Relaxed structures from a DFT study of gaseous HC3N; name: cyanoacetylene

They can include metastable forms and fragments. An ion may have rearranged or come apart. Learned potentials proposed many of the starting structures.

The neutral form of the molecule with SMILES C#CC#N (3 C, 1 H and 1 N atoms, singlet), relaxed in ωB97X-D3(BJ):
5
pbc="F F F"
C -1.28 0.081 -0.136
C -0.091 0.006 -0.01
C 1.284 -0.081 0.136
N 2.426 -0.153 0.257
H -2.339 0.148 -0.248

The cation of the molecule with SMILES C#CC#N (3 C, 1 H and 1 N atoms, charge +1, doublet), relaxed in ωB97X-D3(BJ):
5
pbc="F F F"
C -1.209 0.059 0.46
C -0.059 0.003 0.022
C 1.194 -0.058 -0.454
N 2.292 -0.112 -0.872
H -2.218 0.108 0.844

The anion of the molecule with SMILES C#CC#N (3 C, 1 H and 1 N atoms, charge -1, doublet), relaxed in ωB97X-D3(BJ):
5
pbc="F F F"
C -1.253 0.365 0.007
C -0.127 -0.251 -0.112
C 1.226 -0.052 0.111
N 2.386 -0.01 0.253
H -2.232 -0.051 -0.26

The neutral form of the molecule with SMILES [C]#CC#N (3 C and 1 N atoms, doublet), relaxed in ωB97X-D3(BJ):
4
pbc="F F F"
C 1.877 0.118 0.008
C 0.679 0.043 0.003
C -0.704 -0.044 -0.003
N -1.852 -0.117 -0.008

The cation of the molecule with SMILES [C]#CC#N (3 C and 1 N atoms, charge +1, triplet), relaxed in ωB97X-D3(BJ):
4
pbc="F F F"
C 1.89 0.099 -0.036
C 0.654 0.034 -0.012
C -0.685 -0.036 0.013
N -1.86 -0.097 0.035

The anion of the molecule with SMILES [C]#CC#N (3 C and 1 N atoms, charge -1, singlet), relaxed in ωB97X-D3(BJ):
4
pbc="F F F"
C 1.863 0.313 -0.269
C 0.652 0.109 -0.094
C -0.69 -0.116 0.099
N -1.825 -0.306 0.263
